Relaxed surfaces of Li3N4In4 (R3m)

Miller indices refer to the conventional cell with roughly a = 3.4 Å, c = 89.0 Å. A slab's termination, or an adsorbate's site, needn't be the most stable one. Unless it was free, the lattice is the bulk crystal's, which may come from another functional.

A (0001) slab (8 In, 6 Li and 8 N atoms), relaxed in r2SCAN with the first 14 atoms held:
22
Lattice="3.4236 0 0 -1.7118 2.965 0 0 0 42.6829" pbc="T T F"
In 1.712 0.988 12.017
In 1.712 0.988 14.823
N 0 1.977 15.914
Li 0 0 16.727
Li 0 1.977 18.003
N 0 0 18.813
In 1.712 0.988 19.906
In 1.712 0.988 22.711
N 0 0 23.799
Li 0 1.977 24.616
Li 0 0 25.892
N 0 1.977 26.698
In 1.712 0.988 27.794
In 1.712 0.988 30.599
Li 0 0 7.151
N 1.712 0.988 7.96
In 0 1.977 9.025
N 0 1.977 11.109
N 0 1.977 31.508
In 0 1.977 33.593
N 1.712 0.988 34.657
Li 0 0 35.466

A (10-11) slab (32 In, 24 Li and 32 N atoms), relaxed in r2SCAN with the first 37 atoms held:
88
Lattice="3.4236 0 0 -1.7118 29.7571 0 0 0 27.6972" pbc="T T F"
Li 0 0.151 11.637
In 1.712 26.591 11.747
N 1.712 24.509 11.817
Li 1.712 17.62 12.046
N 1.712 19.701 11.976
N 1.712 8.923 12.335
Li 1.712 11.01 12.265
N 1.712 4.115 12.494
In 1.712 2.036 12.563
N 0 27.7 12.699
In 0 23.633 12.835
In 0 20.829 12.928
In 0 15.749 13.097
In 0 12.945 13.19
In 0 7.865 13.359
In 0 5.061 13.452
N 0 0.999 13.587
Li 1.712 28.576 13.659
N 1.712 16.869 14.048
Li 1.712 18.961 13.979
N 1.712 11.886 14.214
Li 1.712 9.801 14.283
Li 1.712 0.249 14.601
In 0 26.689 14.711
N 0 24.608 14.78
N 0 19.799 14.94
Li 0 17.719 15.009
Li 0 11.109 15.229
N 0 9.021 15.298
In 0 2.134 15.527
N 0 4.213 15.458
N 1.712 27.798 15.663
In 1.712 23.731 15.798
In 1.712 20.927 15.891
In 1.712 15.847 16.06
In 1.712 13.043 16.153
In 1.712 7.964 16.322
In 0 15.602 7.301
In 0 12.711 7.398
Li 1.712 18.908 7.979
N 1.712 16.665 8.078
N 1.712 11.705 8.243
Li 1.712 9.457 8.297
N 0 24.351 8.78
N 0 19.532 9.05
In 0 26.357 8.979
Li 0 17.62 9.143
N 0 8.903 9.402
Li 0 10.814 9.37
N 0 4.044 9.453
In 0 2.06 9.74
In 1.712 23.545 9.723
N 1.712 27.522 9.697
In 1.712 20.702 9.831
Li 0 28.8 9.963
In 1.712 7.778 10.248
In 1.712 15.649 10.18
In 1.712 4.947 10.326
In 1.712 12.853 10.273
N 1.712 0.963 10.604
N 0 16.749 11.045
Li 0 18.935 11.024
N 0 11.814 11.209
Li 0 9.622 11.328
In 1.712 5.115 16.403
N 1.712 1.157 16.532
Li 0 28.66 16.595
N 0 16.985 16.912
Li 0 18.918 16.884
N 0 11.963 17.079
Li 0 10.028 17.179
Li 0 0.296 17.526
In 1.712 26.876 17.766
N 1.712 19.823 17.947
N 1.712 24.706 17.878
Li 1.712 17.579 17.97
Li 1.712 11.437 18.171
N 1.712 9.193 18.294
N 1.712 4.288 18.546
N 0 28.002 18.54
In 1.712 2.133 18.571
In 0 23.747 18.673
In 0 20.856 18.776
In 0 8.231 19.211
In 0 5.319 19.276
Li 1.712 28.763 19.425
N 0 1.084 19.495
Li 1.712 0.608 20.463

A (11-20) slab (48 In, 36 Li and 48 N atoms), relaxed in r2SCAN:
132
Lattice="5.9299 0 0 1.9766 29.7407 0 0 0 22.8991" pbc="T T F"
Li 6.889 28.899 6.421
N 3.951 24.401 7.042
N 3.807 3.868 7.064
Li 2.089 9.586 7.114
Li 3.942 10.85 7.12
Li 3.991 17.471 7.123
Li 2.147 18.738 7.123
In 5.634 4.876 7.217
In 5.798 23.431 7.24
N 5.754 0.655 7.317
In 4.032 1.857 7.338
In 5.614 7.692 7.257
In 6.34 12.751 7.271
In 6.379 15.577 7.27
In 5.685 20.62 7.262
In 4.244 26.397 7.332
N 3.929 8.888 7.36
N 2.094 11.548 7.363
N 2.138 16.773 7.36
N 3.995 19.432 7.36
N 5.839 27.708 7.392
Li 3.343 29.226 7.683
In 7.049 26.556 8.744
In 0.897 1.847 8.772
N 0.859 3.959 8.784
In 2.844 4.82 8.772
In 2.909 7.65 8.843
N 0.94 8.699 8.806
N 5.083 11.714 8.812
N 5.122 16.605 8.814
N 6.941 19.612 8.812
In 2.976 20.672 8.845
In 2.975 23.501 8.774
N 6.942 24.416 8.775
N 2.835 0.808 8.905
Li 4.93 9.644 8.916
Li 1.09 10.768 8.909
In 3.113 12.753 8.871
In 3.15 15.568 8.872
Li 7.072 17.552 8.914
Li 4.987 18.676 8.922
N 3.069 27.511 8.914
Li 6.843 29.554 8.875
Li 4.96 28.388 9.034
Li 1.862 0.098 10.616
N 5.861 0.83 10.608
In 3.883 1.859 10.591
N 3.826 3.958 10.565
In 5.824 4.822 10.594
In 5.887 7.627 10.587
N 3.923 8.735 10.642
Li 2.025 9.534 10.631
Li 3.983 10.847 10.641
N 2.088 11.653 10.648
In 6.059 12.76 10.591
In 6.096 15.561 10.591
N 2.128 16.666 10.647
Li 4.031 17.475 10.644
Li 2.081 18.793 10.629
N 3.991 19.589 10.642
In 5.959 20.697 10.583
In 5.978 23.509 10.575
N 3.969 24.344 10.568
In 4.045 26.438 10.626
N 6.026 27.493 10.613
Li 2.007 28.357 10.646
Li 4.827 0.098 12.283
N 2.896 0.83 12.291
In 0.918 1.859 12.308
N 0.861 3.958 12.334
In 2.859 4.822 12.305
In 2.922 7.627 12.312
N 0.958 8.735 12.257
Li 4.99 9.534 12.268
Li 1.019 10.847 12.258
N 5.053 11.653 12.251
In 3.094 12.76 12.308
In 3.131 15.561 12.308
N 5.093 16.666 12.252
Li 6.996 17.475 12.255
Li 5.046 18.793 12.27
N 6.956 19.589 12.257
In 2.994 20.697 12.316
In 3.013 23.509 12.324
N 6.934 24.344 12.331
In 7.01 26.438 12.273
N 3.061 27.493 12.287
Li 4.972 28.357 12.253
Li 1.995 28.388 13.865
N 5.8 0.808 13.994
Li 1.965 9.644 13.983
Li 4.055 10.768 13.99
In 6.078 12.753 14.028
In 6.115 15.568 14.028
Li 4.108 17.552 13.985
Li 2.022 18.676 13.977
N 6.034 27.511 13.985
Li 3.878 29.554 14.024
In 3.862 1.847 14.128
N 3.824 3.959 14.115
In 5.809 4.82 14.127
In 5.874 7.65 14.056
N 3.905 8.699 14.093
N 2.118 11.714 14.087
N 2.157 16.605 14.085
N 3.976 19.612 14.087
In 5.941 20.672 14.054
In 5.94 23.501 14.125
N 3.978 24.416 14.124
In 4.084 26.556 14.155
Li 6.308 29.226 15.216
N 0.965 8.888 15.539
N 5.059 11.548 15.536
N 5.103 16.773 15.539
N 6.959 19.432 15.539
N 2.874 27.708 15.507
N 2.79 0.655 15.583
In 1.067 1.857 15.561
In 2.649 7.692 15.642
In 3.375 12.751 15.628
In 3.414 15.577 15.629
In 2.72 20.62 15.637
In 7.208 26.397 15.567
In 2.669 4.876 15.682
In 2.833 23.431 15.659
N 0.842 3.868 15.835
Li 5.054 9.586 15.785
Li 0.977 10.85 15.779
Li 6.956 17.471 15.776
Li 5.112 18.738 15.776
N 6.915 24.401 15.857
Li 3.924 28.899 16.478

A (01-12) slab (32 In, 24 Li and 32 N atoms), relaxed in r2SCAN with the first 35 atoms held:
88
Lattice="3.4236 0 0 0 29.8063 0 0 0 26.9134" pbc="T T F"
N 1.712 11.178 11.259
N 0 27.064 11.324
In 0 1.344 11.596
N 1.712 16.153 11.589
N 0 3.42 11.734
Li 1.712 18.241 11.728
N 0 8.22 12.053
Li 0 10.304 12.191
Li 1.712 27.841 12.366
N 1.712 0.21 12.511
Li 0 16.903 12.63
In 1.712 4.266 12.78
N 0 18.98 12.768
In 1.712 7.066 12.966
N 0 23.781 13.087
In 0 25.859 13.225
In 1.712 12.137 13.303
Li 0 29.17 13.445
In 1.712 14.936 13.49
In 1.712 20.008 13.827
In 1.712 22.807 14.013
Li 0 8.9 14.079
N 0 10.982 14.217
N 1.712 26.868 14.283
N 0 15.956 14.548
In 1.712 1.148 14.554
N 1.712 3.223 14.692
Li 0 18.045 14.687
N 1.712 8.023 15.011
Li 1.712 10.107 15.15
Li 0 27.644 15.325
N 0 0.014 15.469
Li 1.712 16.706 15.588
In 0 4.07 15.739
N 1.712 18.783 15.726
N 0 24.156 6.968
In 0 26.227 7.273
In 1.712 12.467 7.533
In 1.712 15.354 7.71
In 1.712 23.608 8.015
Li 0 9.156 8.101
N 1.712 27.208 8.205
N 0 11.39 8.286
N 0 16.329 8.608
Li 0 28.535 8.564
N 1.712 3.632 8.715
Li 0 18.551 8.72
In 1.712 1.633 8.806
N 1.712 8.489 9.137
Li 1.712 10.39 9.313
N 0 0.439 9.535
In 0 4.463 9.662
Li 1.712 17.176 9.73
N 1.712 19.099 9.825
In 0 7.284 9.861
N 1.712 24.029 10.104
In 1.712 26.185 10.232
In 0 12.322 10.42
Li 1.712 29.227 10.459
In 0 15.127 10.604
In 0 20.16 10.738
In 0 22.996 11.025
Li 1.712 9.009 11.129
In 0 6.883 15.871
N 1.712 23.592 16.144
In 1.712 25.728 16.305
In 0 11.89 16.372
Li 1.712 28.895 16.376
In 0 14.734 16.537
In 0 22.478 16.77
In 0 19.657 16.872
Li 1.712 8.801 16.982
N 1.712 10.72 17.131
N 0 26.801 17.166
N 1.712 15.757 17.442
In 0 0.823 17.575
Li 1.712 17.695 17.661
N 0 2.98 17.76
N 0 7.855 17.995
Li 1.712 27.45 18.142
Li 0 10.043 18.171
N 1.712 29.522 18.418
In 1.712 3.898 18.619
Li 0 16.303 18.566
N 0 18.419 18.672
In 1.712 6.796 18.794
Li 0 28.965 19.352
In 1.712 19.084 19.996

A (11-23) slab (48 In, 36 Li and 48 N atoms), relaxed in r2SCAN with the first 50 atoms held:
132
Lattice="5.9299 0 0 -0.9883 29.7899 0 0 0 24.5136" pbc="T T F"
In 0.988 26.102 10.397
N 2.965 27.177 10.459
Li 4.942 28.02 10.508
N 0 0.407 10.633
Li 0.988 29.416 10.588
In 3.953 1.476 10.694
N 3.953 3.553 10.814
In 0 4.465 10.867
In 0 7.266 11.028
N 3.953 8.356 11.09
Li 1.977 9.167 11.137
Li 3.953 10.441 11.21
N 1.977 11.25 11.257
In 0 12.34 11.32
In 0 15.141 11.481
N 1.977 16.227 11.544
Li 3.953 17.043 11.59
Li 1.977 18.317 11.664
N 3.953 19.122 11.71
In 0 20.216 11.773
In 0 23.017 11.934
N 3.953 23.925 11.987
In 3.953 26.004 12.106
N 0 27.079 12.168
Li 1.977 27.922 12.217
N 2.965 0.309 12.342
Li 3.953 29.317 12.297
In 0.988 1.378 12.403
N 0.988 3.454 12.523
In 2.965 4.367 12.576
In 2.965 7.168 12.737
N 0.988 8.257 12.799
Li 4.942 9.069 12.846
Li 0.988 10.342 12.919
N 4.942 11.152 12.966
In 2.965 12.242 13.029
In 2.965 15.043 13.19
N 4.942 16.129 13.253
Li 0.988 16.945 13.299
Li 4.942 18.218 13.373
N 0.988 19.023 13.419
In 2.965 20.117 13.482
In 2.965 22.918 13.643
N 0.988 23.827 13.696
In 0.988 25.906 13.815
N 2.965 26.981 13.877
Li 4.942 27.824 13.926
Li 0.988 29.219 14.006
N 0 0.211 14.051
In 3.953 1.28 14.112
N 3.86 3.639 7.281
Li -0.401 28.495 7.305
N 5.721 0.367 7.391
In 4.084 1.599 7.384
In 5.704 4.596 7.529
In 5.591 7.425 7.697
Li 2.045 9.328 7.678
Li 3.874 10.606 7.716
N 3.913 8.635 7.845
N 2.014 11.301 7.992
In 0.327 12.503 7.984
In 0.338 15.325 8.147
Li 3.892 17.217 8.112
Li 2.068 18.494 8.182
N 2.024 16.524 8.294
N 3.926 19.174 8.445
In -0.308 20.355 8.425
N 3.921 24.148 8.468
In -0.165 23.159 8.573
Li 1.712 28.231 8.747
In 0.99 1.429 8.803
In 4.158 26.132 8.852
N -0.033 27.336 8.88
N 2.952 0.482 8.977
N 0.939 3.58 9.021
Li 3.886 29.434 9.032
In 2.912 4.465 9.056
In 2.906 7.313 9.276
N 0.94 8.39 9.296
Li 4.891 9.305 9.44
Li 1.015 10.449 9.503
N 4.994 11.397 9.473
In 3.018 12.425 9.568
In 3.025 15.227 9.74
N 4.998 16.276 9.751
Li 1.036 17.194 9.894
N 0.952 19.273 9.925
Li 4.91 18.329 9.964
In 2.927 20.315 10.018
In 2.961 23.14 10.149
N 0.974 23.998 10.193
N 3.932 3.385 14.312
In -0.015 4.243 14.356
In -0.046 7.059 14.486
Li 1.94 9.037 14.544
N 3.912 8.112 14.588
Li 3.994 10.172 14.617
N 2.031 11.105 14.757
In 0.055 12.138 14.771
In 0.058 14.935 14.929
N 2.032 15.975 15.037
Li 3.998 16.905 15
Li 1.94 18.038 15.06
N 3.918 18.968 15.205
In -0.039 20.024 15.238
In -0.006 22.85 15.447
Li 3.179 28.513 15.381
N 3.925 23.672 15.492
In 3.89 25.793 15.532
N 2.849 0.107 15.583
In 1.121 1.255 15.676
N -0.107 26.796 15.683
In 2.776 4.195 15.933
N 0.913 3.251 16.056
In 2.647 7.004 16.079
N 0.957 8.201 16.063
N 4.985 10.849 16.219
Li 5.024 8.867 16.319
Li 0.919 10.141 16.405
In 3.295 12.037 16.362
In 3.299 14.854 16.524
N 4.986 16.055 16.515
Li 1.312 28.248 16.451
N 0.958 18.698 16.665
Li 0.923 16.722 16.776
Li 5.033 18 16.845
In 2.657 19.861 16.829
In 2.79 22.652 17.006
In 1.241 25.661 17.048
N 2.827 26.994 17.003
N 0.966 23.646 17.231
Li 4.571 27.416 17.465

A (11-23) slab (48 In, 36 Li and 48 N atoms), relaxed in r2SCAN with the first 49 atoms held:
132
Lattice="5.9299 0 0 -0.9883 29.7899 0 0 0 24.4327" pbc="T T F"
Li 1.977 18.514 10.317
N 3.953 19.318 10.364
In 0 20.412 10.427
In 0 23.213 10.588
N 3.953 24.122 10.64
In 3.953 26.201 10.76
N 0 27.276 10.822
Li 1.977 28.119 10.87
N 2.965 0.506 10.996
Li 3.953 29.514 10.951
In 0.988 1.575 11.057
N 0.988 3.651 11.177
In 2.965 4.564 11.229
In 2.965 7.365 11.39
N 0.988 8.454 11.453
Li 4.942 9.266 11.5
Li 0.988 10.539 11.573
N 4.942 11.348 11.62
In 2.965 12.439 11.682
In 2.965 15.24 11.844
N 4.942 16.326 11.906
Li 0.988 17.142 11.953
Li 4.942 18.415 12.026
N 0.988 19.22 12.073
In 2.965 20.314 12.136
In 2.965 23.115 12.297
N 0.988 24.023 12.349
In 0.988 26.102 12.469
N 2.965 27.177 12.531
Li 4.942 28.02 12.579
N 0 0.407 12.705
Li 0.988 29.416 12.66
In 3.953 1.476 12.766
N 3.953 3.553 12.886
In 0 4.465 12.938
In 0 7.266 13.099
N 3.953 8.356 13.162
Li 1.977 9.167 13.209
Li 3.953 10.441 13.282
N 1.977 11.25 13.329
In 0 12.34 13.391
In 0 15.141 13.553
N 1.977 16.227 13.615
Li 3.953 17.043 13.662
Li 1.977 18.317 13.735
N 3.953 19.122 13.782
In 0 20.216 13.845
In 0 23.017 14.006
N 3.953 23.925 14.058
Li 0.932 28.879 6.758
In -0.034 23.574 7.086
N 3.918 24.339 7.071
In 4.15 26.342 7.454
N -0.139 27.591 7.581
N 2.812 0.541 7.714
N 0.919 3.793 7.659
In 1.114 1.766 7.797
In 2.757 4.769 7.871
Li 5.024 9.467 8.029
Li 3.322 29.133 7.972
In 2.643 7.579 8.052
Li 0.921 10.743 8.091
N 0.954 8.764 8.207
In 3.301 12.631 8.348
N 4.985 11.421 8.357
In 3.307 15.458 8.507
Li 0.937 17.377 8.481
Li 5.037 18.641 8.595
N 4.998 16.649 8.658
N 0.998 19.335 8.816
In 2.689 20.565 8.849
In 2.999 23.396 8.776
N 1.002 24.246 8.87
In 1.039 26.402 8.934
N 3.004 27.357 9.105
In 3.916 1.637 9.246
N 5.863 0.615 9.303
Li 4.957 28.228 9.255
Li 0.927 29.46 9.256
N 3.911 3.756 9.375
In -0.031 4.614 9.437
In -0.048 7.445 9.636
N 3.911 8.504 9.66
Li 1.937 9.431 9.807
N 2.033 11.505 9.835
Li 3.992 10.571 9.867
In 0.059 12.544 9.938
In 0.067 15.348 10.092
N 2.039 16.387 10.115
Li 3.998 17.299 10.273
N 0.038 27.042 14.238
Li 1.982 27.921 14.203
In 4.015 26.055 14.304
Li 3.875 29.142 14.333
N 2.9 0.317 14.391
In 0.949 1.308 14.582
N 0.942 3.433 14.685
In 2.929 4.296 14.726
In 2.914 7.133 14.846
Li 4.893 9.125 14.909
N 0.944 8.19 14.95
Li 1.02 10.261 14.976
N 4.995 11.187 15.119
In 3.019 12.219 15.136
In 3.024 15.013 15.272
N 5.004 16.054 15.404
Li 1.095 17.014 15.402
Li 4.961 18.144 15.386
N 0.951 19.05 15.525
In 2.815 22.811 15.543
In 2.952 20.023 15.642
Li 0.32 28.631 15.578
In 1.226 25.78 15.728
N 0.961 23.768 15.815
N 2.823 27.088 15.772
N 5.767 0.041 15.968
In 4.076 1.275 16.024
In 5.719 4.267 16.294
N 3.881 3.274 16.396
In 5.604 7.079 16.438
N 3.915 8.275 16.422
N 2.016 10.926 16.579
Li 2.052 8.947 16.672
In 0.326 12.114 16.728
Li 3.873 28.278 16.748
Li 3.878 10.22 16.774
In 0.347 14.928 16.881
N 2.046 16.115 16.898
N 3.937 18.723 17.032
Li 3.922 16.754 17.072
Li 2.14 18.018 17.446
In -0.168 19.664 17.402

A (11-26) slab (48 In, 36 Li and 48 N atoms), relaxed in r2SCAN with the first 50 atoms held:
132
Lattice="5.9299 0 0 1.9766 29.9371 0 0 0 24.3837" pbc="T T F"
In 2.965 11.692 10.327
N 5.93 26.554 10.315
Li 1.977 27.393 10.411
In 2.965 14.479 10.648
Li 3.953 28.782 10.571
N 1.977 29.559 10.661
In 3.953 0.686 10.783
N 4.942 15.56 10.772
Li 6.918 16.372 10.866
N 3.953 2.752 11.021
Li 4.942 17.639 11.012
In 5.93 3.66 11.126
N 6.918 18.44 11.104
In 2.965 19.529 11.229
In 5.93 6.447 11.446
In 2.965 22.316 11.55
N 3.953 7.531 11.571
Li 1.977 8.339 11.664
N 6.918 23.22 11.654
Li 3.953 9.606 11.81
N 1.977 10.412 11.903
In 6.918 25.289 11.892
In 5.93 11.497 12.028
N 2.965 26.359 12.015
Li 4.942 27.197 12.112
In 5.93 14.284 12.348
Li 6.918 28.586 12.272
N 4.942 29.364 12.361
In 0.988 0.49 12.484
N 1.977 15.364 12.473
Li 3.953 16.177 12.566
N 0.988 2.556 12.722
Li 1.977 17.444 12.712
In 2.965 3.464 12.826
N 3.953 18.245 12.804
In 5.93 19.333 12.93
In 2.965 6.252 13.147
N 0.988 7.336 13.272
In 5.93 22.12 13.251
Li 4.942 8.144 13.365
N 3.953 23.024 13.355
Li 0.988 9.411 13.511
N 4.942 10.216 13.603
In 3.953 25.093 13.593
In 2.965 11.301 13.728
N 5.93 26.163 13.716
Li 1.977 27.002 13.812
In 2.965 14.088 14.049
Li 3.953 28.39 13.972
N 1.977 29.168 14.062
In 3.171 15.164 7.129
Li 2.497 28.052 7.19
Li 6.807 16.814 7.263
N 7.686 29.719 7.42
In 4.081 1.022 7.486
N 3.859 3.063 7.5
N 4.982 16.106 7.564
Li 5.009 18.075 7.606
In 5.704 4.006 7.802
N 6.873 18.715 7.841
In 2.646 19.883 7.903
In 5.583 6.822 8.129
Li 2.039 8.741 8.216
In 2.799 22.67 8.209
N 6.881 23.655 8.152
N 3.903 8.021 8.352
Li 3.862 10.018 8.379
In 7.117 25.613 8.646
Li 4.622 27.793 8.575
N 1.979 10.685 8.667
N 2.914 26.837 8.712
In 6.235 11.925 8.766
In 0.981 0.756 8.895
In 5.959 14.722 8.876
N 2.02 15.729 9.03
Li 6.849 28.89 9.019
N 4.923 29.75 9.007
N 0.937 2.893 9.23
Li 3.954 16.612 9.217
In 2.911 3.773 9.322
Li 1.896 17.754 9.297
N 3.912 18.706 9.33
In 5.888 19.751 9.503
In 2.898 6.609 9.691
N 0.933 7.676 9.785
In 5.916 22.562 9.778
N 3.934 23.429 9.868
Li 4.876 8.586 9.99
Li 0.981 9.724 10.102
In 3.982 25.537 10.124
N 4.961 10.662 10.172
N 4.965 15.11 14.208
In 3.975 0.213 14.295
Li 6.923 16.035 14.272
Li 4.885 17.156 14.377
N 3.922 2.335 14.508
In 5.9 3.206 14.593
N 6.873 18.082 14.582
In 2.918 19.121 14.686
In 5.878 6.015 14.865
N 3.904 7.075 15.048
In 2.96 21.929 15.04
Li 1.885 8.011 15.082
N 6.89 22.745 15.142
Li 3.945 9.15 15.154
N 2.018 10.051 15.345
In 6.852 24.857 15.293
Li 6.081 27.499 15.346
In 5.953 11.039 15.502
N 2.847 25.85 15.521
In 6.239 13.833 15.61
N 4.799 28.916 15.629
N 1.98 15.078 15.718
In 1.118 0.16 15.757
Li 3.876 15.717 15.995
N 3.911 17.71 16.026
N 0.907 2.131 16.24
In 2.772 3.079 16.158
Li 2.061 16.99 16.178
In 5.613 18.856 16.26
Li 4.227 27.237 16.391
In 2.632 5.871 16.464
N 0.932 7.054 16.535
In 5.757 21.631 16.593
Li 4.993 7.679 16.755
N 4.973 9.66 16.817
In 4.197 24.623 16.804
N 5.776 25.962 16.834
N 3.928 22.604 16.874
Li 0.855 8.93 17.143
In 3.156 10.59 17.236
Li 7.517 26.336 17.344

A (10-14) slab (32 In, 24 Li and 32 N atoms), relaxed in r2SCAN with the first 50 atoms held:
88
Lattice="3.4236 0 0 0 30.0023 0 0 0 29.1239" pbc="T T F"
In 1.712 5.215 11.518
N 1.712 20.028 11.543
N 0 28.059 11.473
N 0 12.082 11.602
Li 1.712 17.965 11.817
Li 0 10.014 11.877
In 0 24.026 12.009
N 1.712 1.186 12.054
Li 1.712 29.027 12.341
In 0 21.245 12.378
Li 1.712 11.409 12.689
N 1.712 9.338 12.964
In 0 16.206 13.048
Li 0 0.54 13.137
In 0 13.425 13.418
N 1.712 4.569 13.598
Li 1.712 19.489 13.609
In 0 27.252 13.574
N 0 25.188 13.848
In 1.712 2.508 13.872
N 1.712 17.415 13.885
In 0 8.387 14.088
N 1.712 28.45 14.412
In 0 5.606 14.457
N 1.712 12.472 14.541
N 0 20.419 14.482
Li 1.712 10.405 14.816
Li 0 18.355 14.757
In 1.712 24.416 14.948
N 0 1.576 14.993
In 1.712 21.635 15.318
Li 0 29.417 15.28
Li 0 11.799 15.628
N 0 9.729 15.903
In 1.712 16.597 15.987
Li 1.712 0.931 16.076
In 1.712 13.816 16.357
N 0 4.96 16.537
Li 0 19.88 16.548
In 1.712 27.643 16.513
In 0 2.898 16.811
N 0 17.805 16.824
N 1.712 25.579 16.787
In 1.712 8.778 17.027
In 1.712 5.996 17.396
N 1.712 20.809 17.421
N 0 28.841 17.351
N 0 12.863 17.481
Li 1.712 18.746 17.696
Li 0 10.795 17.755
In 0 15.574 7.15
Li 1.712 18.74 7.52
In 0 12.633 7.635
N 1.712 16.697 7.983
N 1.712 11.741 8.643
N 0 19.625 8.589
Li 1.712 9.472 8.903
Li 0 17.638 8.925
In 1.712 20.564 9.43
Li 0 10.943 9.791
N 0 9.043 10.053
In 1.712 15.822 10.134
In 1.712 13.029 10.532
N 0 4.201 10.74
Li 0 19.057 10.789
N 0 17.041 10.91
N 1.712 24.751 10.947
In 1.712 26.796 10.877
In 1.712 8.018 11.025
In 0 2.215 11.092
N 1.712 2.023 17.899
In 0 24.976 17.991
In 0 22.077 18.065
Li 1.712 29.794 18.192
Li 1.712 12.441 18.557
N 1.712 10.134 18.904
Li 0 1.24 19.003
N 1.712 5.339 19.595
In 0 28.143 19.565
In 1.712 3.19 19.823
In 0 9.271 19.93
N 0 26.026 19.867
N 1.712 29.387 20.175
In 0 6.392 20.274
N 0 2.277 20.87
Li 0 0.198 21.017
In 1.712 25.373 21.114
Li 1.712 1.914 21.893

A (11-26) slab (48 In, 36 Li and 48 N atoms), relaxed in r2SCAN with the first 50 atoms held:
132
Lattice="5.9299 0 0 1.9766 29.9371 0 0 0 24.3263" pbc="T T F"
N 6.918 19.223 10.229
In 5.93 4.443 10.25
In 2.965 20.312 10.354
In 5.93 7.23 10.571
N 3.953 8.314 10.696
In 2.965 23.099 10.675
Li 1.977 9.122 10.789
N 6.918 24.003 10.779
Li 3.953 10.389 10.935
N 1.977 11.195 11.027
In 6.918 26.072 11.017
N 2.965 27.142 11.14
In 5.93 12.28 11.152
Li 4.942 27.98 11.237
Li 6.918 29.369 11.397
N 2.965 0.21 11.486
In 5.93 15.067 11.473
In 0.988 1.273 11.609
N 1.977 16.147 11.598
Li 3.953 16.96 11.691
N 0.988 3.339 11.846
Li 1.977 18.227 11.837
N 3.953 19.028 11.929
In 2.965 4.248 11.951
In 5.93 20.116 12.055
In 2.965 7.035 12.272
N 0.988 8.119 12.397
In 5.93 22.903 12.375
Li 4.942 8.927 12.49
N 3.953 23.807 12.479
Li 0.988 10.194 12.635
N 4.942 10.999 12.728
In 3.953 25.876 12.718
N 5.93 26.946 12.841
In 2.965 12.084 12.853
Li 1.977 27.785 12.937
Li 3.953 29.173 13.097
N 5.93 0.014 13.187
In 2.965 14.871 13.174
In 3.953 1.077 13.309
N 4.942 15.952 13.298
Li 6.918 16.764 13.392
N 3.953 3.144 13.547
Li 4.942 18.031 13.538
N 6.918 18.832 13.63
In 5.93 4.052 13.651
In 2.965 19.92 13.755
In 5.93 6.839 13.972
N 3.953 7.923 14.097
In 2.965 22.708 14.076
In 5.766 7.999 7.047
Li 2.152 9.64 7.071
In 2.928 23.688 7.206
N 6.877 24.428 7.232
Li 3.873 29.015 7.194
N 3.936 8.904 7.474
Li 3.927 10.872 7.556
In 7.109 26.412 7.727
N 2.048 11.497 7.755
In 6.279 12.685 7.839
N 2.831 27.636 7.911
In 6.271 15.489 8.149
N 2.811 0.464 8.227
Li 3.896 17.394 8.213
In 1.135 1.714 8.39
N 0.95 3.74 8.416
N 2.035 16.66 8.369
Li 2.073 18.652 8.428
Li 6.279 29.186 8.412
In 2.78 4.732 8.68
N 3.965 19.311 8.695
In 2.944 7.527 8.779
In 5.652 20.54 8.8
In 5.963 23.376 8.877
N 0.947 8.489 8.965
N 3.971 24.231 9.022
Li 4.96 9.382 9.154
Li 1.095 10.512 9.192
In 4.004 26.385 9.205
N 5.006 11.473 9.254
In 3.024 12.505 9.443
N 5.972 27.325 9.432
Li 2.004 28.197 9.622
In 3.032 15.285 9.732
Li 3.901 29.456 9.72
N 5.871 0.424 9.802
In 3.934 1.471 9.808
N 5.007 16.304 9.811
Li 6.982 17.21 10.026
N 3.942 3.567 10.089
Li 4.952 18.352 10.137
Li 1.989 8.794 14.191
N 6.921 23.613 14.235
Li 4.016 9.937 14.301
N 2.042 10.844 14.515
N 3.004 26.716 14.539
Li 4.948 27.592 14.548
In 5.997 11.862 14.595
In 6.982 25.728 14.558
Li 6.848 28.798 14.752
In 5.991 14.643 14.883
N 4.874 29.755 14.861
In 0.948 0.808 15.099
N 2.042 15.675 15.073
Li 4.063 16.634 15.132
Li 1.998 17.763 15.172
N 0.972 2.936 15.318
N 3.915 18.659 15.363
In 2.984 3.749 15.459
In 2.685 6.597 15.525
In 5.915 19.62 15.543
N 1.003 7.834 15.632
In 5.775 22.408 15.622
Li 5.038 8.494 15.9
N 3.923 23.355 15.929
N 5 10.487 15.957
In 4.195 25.369 15.954
Li 3.304 28.233 15.966
Li 0.932 9.751 16.113
N 5.784 26.684 16.076
In 3.307 11.658 16.178
N 7.75 29.404 16.424
In 3.316 14.462 16.487
In 4.049 0.652 16.561
N 5.014 15.65 16.57
Li 6.893 16.275 16.774
N 6.904 18.242 16.852
N 3.89 2.639 17.062
Li 6.859 27.795 17.118
In 5.861 3.407 17.172
Li 5.116 17.51 17.246
In 2.801 19.157 17.273
